Relaxed crystal structures

W26Cu (Im-3m), no spin, relaxed in r2SCAN:
{"group": "Im-3m", "cell": {"a": 9.486}, "sites": [["Cu", "2a", 0, 0, 0], ["W", "16f", 0.1669, 0.1669, 0.1669], ["W", "12e", 0.3305, 0, 0], ["W", "24h", 0, 0.3329, 0.3329]]}

Sc2C3 (I4/mmm), relaxed in r2SCAN:
{"group": "I4/mmm", "cell": {"a": 3.335, "c": 10.348}, "sites": [["C", "2a", 0, 0, 0], ["C", "4e", 0, 0, 0.1325], ["Sc", "4e", 0, 0, 0.3451]]}

Sc2CuC2 (I4/mmm), relaxed in r2SCAN:
{"group": "I4/mmm", "cell": {"a": 3.294, "c": 12.237}, "sites": [["Cu", "2a", 0, 0, 0], ["C", "4e", 0, 0, 0.1542], ["Sc", "4e", 0, 0, 0.3399]]}

VW4 (I4/mmm), relaxed in r2SCAN:
{"group": "I4/mmm", "cell": {"a": 3.133, "c": 15.627}, "sites": [["V", "2a", 0, 0, 0], ["W", "4e", 0, 0, 0.4025], ["W", "4e", 0, 0, 0.1985]]}

W4Mo (I4/mmm), relaxed in r2SCAN:
{"group": "I4/mmm", "cell": {"a": 3.165, "c": 15.833}, "sites": [["Mo", "2a", 0, 0, 0], ["W", "4e", 0, 0, 0.4003], ["W", "4e", 0, 0, 0.1998]]}

TiW4 (I4/mmm), relaxed in r2SCAN:
{"group": "I4/mmm", "cell": {"a": 3.163, "c": 15.85}, "sites": [["Ti", "2a", 0, 0, 0], ["W", "4e", 0, 0, 0.3975], ["W", "4e", 0, 0, 0.1985]]}

TaW2Mo2 (R-3m), relaxed in r2SCAN:
{"group": "R-3m", "cell": {"a": 4.497, "c": 13.809}, "sites": [["Ta", "3a", 0, 0, 0], ["W", "6c", 0, 0, 0.2027], ["Mo", "6c", 0, 0, 0.4015]]}

Ta6W20Cu (Im-3m), no spin, relaxed in r2SCAN:
{"group": "Im-3m", "cell": {"a": 9.559}, "sites": [["Cu", "2a", 0, 0, 0], ["W", "16f", 0.1671, 0.1671, 0.1671], ["Ta", "12e", 0.3326, 0, 0], ["W", "24h", 0, 0.331, 0.331]]}

Ta2W7 (Im-3m), no spin, relaxed in r2SCAN:
{"group": "Im-3m", "cell": {"a": 9.58}, "sites": [["W", "2a", 0, 0, 0], ["W", "16f", 0.1674, 0.1674, 0.1674], ["Ta", "12e", 0.334, 0, 0], ["W", "24h", 0, 0.3313, 0.3313]]}

TaW2Mo2 (P4/nmm), relaxed in r2SCAN:
{"group": "P4/nmm", "origin": 2, "cell": {"a": 3.178, "c": 15.987}, "sites": [["Mo", "2c", 0.25, 0.25, 0.0477], ["Ta", "2c", 0.25, 0.25, 0.8485], ["Mo", "2c", 0.25, 0.25, 0.2542], ["W", "2c", 0.25, 0.25, 0.6494], ["W", "2c", 0.25, 0.25, 0.4512]]}
